Relaxed surfaces of Mo2Si3Ga (P4mm)

Miller indices refer to the conventional cell with roughly a = 3.2 Å, c = 8.0 Å. A slab's termination, or an adsorbate's site, needn't be the most stable one. Unless it was free, the lattice is the bulk crystal's, which may come from another functional.

A (001) slab (2 Ga, 4 Mo and 6 Si atoms), relaxed in r2SCAN with the first 4 atoms held:
12
Lattice="3.2064 0 0 0 3.2064 0 0 0 29.3431" pbc="T T F"
Mo 1.603 1.603 12.519
Ga 0 0 13.981
Si 1.603 1.603 15.362
Mo 0 0 16.703
Si 1.603 1.603 7.494
Mo 0 0 8.651
Si 1.603 1.603 9.987
Si 0 0 11.303
Si 1.603 1.603 17.978
Si 0 0 19.305
Mo 1.603 1.603 20.566
Ga 0 0 21.926
